Relaxed crystal structures

CdZnSn2Sb4 (P-42c), relaxed in r2SCAN+rVV10:
{"group": "P-42c", "cell": {"a": 6.395, "c": 12.787}, "sites": [["Cd", "2b", 0.5, 0, 0.25], ["Zn", "2e", 0, 0, 0], ["Sn", "2d", 0, 0.5, 0.25], ["Sn", "2f", 0.5, 0.5, 0], ["Sb", "8n", 0.2349, 0.2383, 0.6205]]}

CdZnSn2Sb4 (Pc), relaxed in r2SCAN+rVV10:
{"group": "Pn", "cell": {"a": 9.008, "b": 7.809, "c": 7.434, "beta": 90.02}, "sites": [["Zn", "2a", 0.125, 0.8384, 0], ["Cd", "2a", 0.8768, 0.6608, 0.5014], ["Sn", "2a", 0.628, 0.8335, -0.0004], ["Sn", "2a", 0.3754, 0.6732, 0.4993], ["Sb", "2a", 0.1224, 0.8326, 0.3552], ["Sb", "2a", 0.8901, 0.6695, 0.8789], ["Sb", "2a", 0.6298, 0.8462, 0.3805], ["Sb", "2a", 0.3632, 0.6779, 0.8799]]}

CdZnSn2Sb4 (I-4m2), relaxed in r2SCAN+rVV10:
{"group": "I-4m2", "cell": {"a": 5.975, "c": 11.837}, "sites": [["Zn", "2a", 0, 0, 0], ["Sn", "2b", 0, 0, 0.5], ["Cd", "2c", 0, 0.5, 0.25], ["Sn", "2d", 0, 0.5, 0.75], ["Sb", "4e", 0, 0, 0.2376], ["Sb", "4f", 0, 0.5, 0.001]]}

CdZnSn2Sb4 (P3m1), relaxed in r2SCAN+rVV10:
{"group": "P3m1", "cell": {"a": 4.364, "c": 13.151}, "sites": [["Sb", "1b", "1/3", "2/3", 0], ["Zn", "1c", "2/3", "1/3", 0.0956], ["Cd", "1b", "1/3", "2/3", 0.2171], ["Sb", "1c", "2/3", "1/3", 0.3242], ["Sn", "1a", 0, 0, 0.4626], ["Sb", "1b", "1/3", "2/3", 0.5914], ["Sb", "1c", "2/3", "1/3", 0.7319], ["Sn", "1a", 0, 0, 0.8593]]}

CdZnSn2Sb4 (P21), relaxed in r2SCAN+rVV10:
{"group": "P2_1", "cell": {"a": 5.969, "b": 8.332, "c": 9.11, "beta": 89.93}, "sites": [["Zn", "2a", 0.4374, 0.119, 0.6319], ["Cd", "2a", 0.0777, 0.8996, 0.1358], ["Sn", "2a", 0.5066, 0.8195, 0.9619], ["Sn", "2a", 1.019, 0.1996, 0.4694], ["Sb", "2a", 0.1577, 0.0937, 0.8667], ["Sb", "2a", 0.377, 0.9217, 0.3888], ["Sb", "2a", 0.7859, 0.9388, 0.7252], ["Sb", "2a", 0.7152, 0.0962, 0.2361]]}

CdZnSn2Sb4 (I-42m), relaxed in r2SCAN+rVV10:
{"group": "I-42m", "cell": {"a": 6.411, "c": 12.708}, "sites": [["Zn", "2a", 0, 0, 0], ["Cd", "2b", 0, 0, 0.5], ["Sn", "4d", 0, 0.5, 0.25], ["Sb", "8i", 0.239, 0.239, 0.1158]]}

CdZnSn2Sb4 (I-4), relaxed in r2SCAN+rVV10:
{"group": "I-4", "cell": {"a": 6.397, "c": 115.091}, "sites": [["Zn", "2a", 0, 0, 0], ["Zn", "4f", 0, 0.5, 0.0268], ["Zn", "4e", 0, 0, 0.5537], ["Zn", "4f", 0, 0.5, 0.5808], ["Zn", "4e", 0, 0, 0.1075], ["Cd", "4f", 0, 0.5, 0.1355], ["Cd", "4e", 0, 0, 0.6643], ["Cd", "4f", 0, 0.5, 0.6926], ["Cd", "4e", 0, 0, 0.2212], ["Cd", "2c", 0, 0.5, 0.25], ["Sn", "2b", 0, 0, 0.5], ["Sn", "4f", 0, 0.5, 0.5269], ["Sn", "4e", 0, 0, 0.0537], ["Sn", "4f", 0, 0.5, 0.0804], ["Sn", "4e", 0, 0, 0.6074], ["Sn", "4f", 0, 0.5, 0.6351], ["Sn", "4e", 0, 0, 0.1637], ["Sn", "4f", 0, 0.5, 0.1926], ["Sn", "4e", 0, 0, 0.7214], ["Sn", "2d", 0, 0.5, 0.75], ["Sb", "8g", 0.2252, 0.2498, 0.0134], ["Sb", "8g", 0.2496, 0.7246, 0.0403], ["Sb", "8g", 0.2762, 0.2491, 0.0672], ["Sb", "8g", 0.2474, 0.7733, 0.094], ["Sb", "8g", 0.2347, 0.2425, 0.1209], ["Sb", "8g", 0.2543, 0.7449, 0.1496], ["Sb", "8g", 0.2511, 0.2483, 0.1783], ["Sb", "8g", 0.2509, 0.7528, 0.207], ["Sb", "8g", 0.2461, 0.2495, 0.2357]]}

CdZnSn2Sb4 (Pc), relaxed in r2SCAN+rVV10:
{"group": "Pc", "cell": {"a": 7.839, "b": 9.05, "c": 7.825, "beta": 109.43}, "sites": [["Cd", "2a", 0, 0.1303, 0], ["Zn", "2a", 0.4937, 0.3801, 0.9937], ["Sn", "2a", 0.4973, 0.1288, 0.4953], ["Sn", "2a", 0.9954, 0.379, 0.4971], ["Sb", "2a", 0.3769, 0.1376, 0.1114], ["Sb", "2a", 0.3797, 0.3876, 0.6327], ["Sb", "2a", 0.8513, 0.3735, 0.1162], ["Sb", "2a", 0.877, 0.1231, 0.6238]]}
